Relaxed crystal structures

PtZn (F-43m), relaxed in r2SCAN+rVV10:
{"group": "F-43m", "cell": {"a": 5.559}, "sites": [["Zn", "4a", 0, 0, 0], ["Pt", "4c", 0.25, 0.25, 0.25]]}
